Relaxed crystal structures

K2CuAsS4 (Fddd), relaxed in r2SCAN:
{"group": "Fddd", "origin": 2, "cell": {"a": 5.807, "b": 12.767, "c": 23.176}, "sites": [["As", "8a", 0.125, 0.125, 0.125], ["Cu", "8b", 0.125, 0.125, 0.625], ["K", "16g", 0.125, 0.125, 0.4438], ["S", "32h", 0.3507, 0.2239, 0.0734]]}

K2CuVSe2S2 (Fdd2), relaxed in r2SCAN:
{"group": "Fdd2", "cell": {"a": 5.455, "b": 13.233, "c": 23.487}, "sites": [["V", "8a", 0, 0, 0], ["Cu", "8a", 0, 0, 0.5015], ["K", "8a", 0, 0, 0.3183], ["K", "8a", 0, 0, 0.6759], ["S", "16b", 0.2324, 0.0946, 0.0525], ["Se", "16b", 0.2371, 0.8981, 0.9428]]}

K2CuVSe2S2 (Fdd2), relaxed in r2SCAN:
{"group": "Fdd2", "cell": {"a": 5.499, "b": 13.231, "c": 23.156}, "sites": [["Cu", "8a", 0, 0, 0.0015], ["V", "8a", 0, 0, 0.4992], ["K", "8a", 0, 0, 0.3173], ["K", "8a", 0, 0, 0.6761], ["S", "16b", 0.2711, 0.0946, 0.0526], ["Se", "16b", 0.2641, 0.8983, 0.9415]]}

KCuGeS3 (C2/c), relaxed in r2SCAN:
{"group": "C2/c", "cell": {"a": 10.584, "b": 10.584, "c": 19.562, "beta": 97.81}, "sites": [["Cu", "4e", 0, 0.0573, 0.25], ["Cu", "4e", 0, 0.5674, 0.25], ["Cu", "8f", 0.2449, 0.8123, 0.2499], ["Ge", "8f", 0.0318, 0.8124, 0.376], ["Ge", "8f", 0.2809, 0.0622, 0.3731], ["K", "8f", 0.9169, 0.1888, 0.4119], ["K", "8f", 0.6641, 0.9361, 0.4115], ["S", "8f", 0.8911, 0.9391, 0.3208], ["S", "8f", 0.1446, 0.6856, 0.3207], ["S", "8f", 0.1405, 0.1881, 0.3155], ["S", "8f", 0.3923, 0.9364, 0.3154], ["S", "8f", 0.1764, 0.9389, 0.4473], ["S", "8f", 0.9229, 0.6855, 0.4471]]}

K2CuVSe2S2 (P-1), relaxed in r2SCAN:
{"group": "P-1", "cell": {"a": 11.006, "b": 7.141, "c": 11.911, "alpha": 84.85, "beta": 103.43, "gamma": 112.61}, "sites": [["V", "2i", 0.4369, 0.2488, 0.249], ["V", "2i", 0.9375, 0.2515, 0.2509], ["Cu", "2i", 0.1914, 0.2475, 0.2493], ["Cu", "2i", 0.6831, 0.2528, 0.2503], ["K", "2i", 0.5251, 0.2496, 0.6042], ["K", "2i", 0.3606, 0.2466, 0.8945], ["K", "2i", 0.0296, 0.2506, 0.613], ["K", "2i", 0.8357, 0.2521, 0.8864], ["S", "2i", 0.624, 0.4431, 0.3559], ["S", "2i", 0.4783, 0.0579, 0.1428], ["S", "2i", 0.3427, 0.4379, 0.141], ["S", "2i", 0.3026, 0.056, 0.3558], ["Se", "2i", 0.1368, 0.451, 0.3658], ["Se", "2i", 0.9742, 0.0476, 0.1356], ["Se", "2i", 0.8418, 0.4559, 0.1363], ["Se", "2i", 0.7971, 0.0507, 0.3663]]}

K2CuVSe2S2 (C2/c), relaxed in r2SCAN:
{"group": "C2/c", "cell": {"a": 5.502, "b": 23.148, "c": 7.179, "beta": 112.89}, "sites": [["Cu", "4e", 0, 0.1301, 0.25], ["V", "4e", 0, 0.6282, 0.25], ["K", "4e", 0, 0.4428, 0.25], ["K", "4e", 0, 0.8023, 0.25], ["S", "8f", 0.6336, 0.1814, 0.0608], ["Se", "8f", 0.8381, 0.0703, 0.4534]]}

K2CuVSe2S2 (C2), relaxed in r2SCAN:
{"group": "C2", "cell": {"a": 7.223, "b": 11.581, "c": 5.482, "beta": 113.39}, "sites": [["V", "2a", 0, 0, 0], ["Cu", "2b", 0, 0.0076, 0.5], ["K", "2a", 0, 0.3548, 0], ["K", "2b", 0, 0.6379, 0.5], ["S", "4c", 0.1903, 0.1073, 0.8727], ["Se", "4c", 0.2027, 0.8856, 0.3452]]}

Na2CuAsS4 (I-4), relaxed in r2SCAN:
{"group": "I-4", "cell": {"a": 6.448, "c": 8.515}, "sites": [["As", "2a", 0, 0, 0], ["Na", "2b", 0, 0, 0.5], ["Cu", "2c", 0, 0.5, 0.25], ["Na", "2d", 0, 0.5, 0.75], ["S", "8g", 0.173, 0.229, 0.1396]]}

Na2CuAsS4 (C2), relaxed in r2SCAN:
{"group": "I2", "cell": {"a": 6.479, "b": 8.525, "c": 6.386, "beta": 93.08}, "sites": [["As", "2a", 0, 0, 0], ["Na", "2a", 0, 0.4658, 0], ["Cu", "2b", 0, 0.2521, 0.5], ["Na", "2b", 0, 0.7082, 0.5], ["S", "4c", 0.1741, 0.1428, 0.2352], ["S", "4c", 0.2235, 0.8648, 0.8249]]}

Na2CuAsSe2S2 (C2), relaxed in r2SCAN:
{"group": "I2", "cell": {"a": 6.747, "b": 8.422, "c": 6.582, "beta": 93.01}, "sites": [["As", "2a", 0, 0, 0], ["Na", "2a", 0, 0.4759, 0], ["Cu", "2b", 0, 0.2277, 0.5], ["Na", "2b", 0, 0.662, 0.5], ["S", "4c", 0.168, 0.1463, 0.228], ["Se", "4c", 0.2249, 0.8513, 0.8151]]}
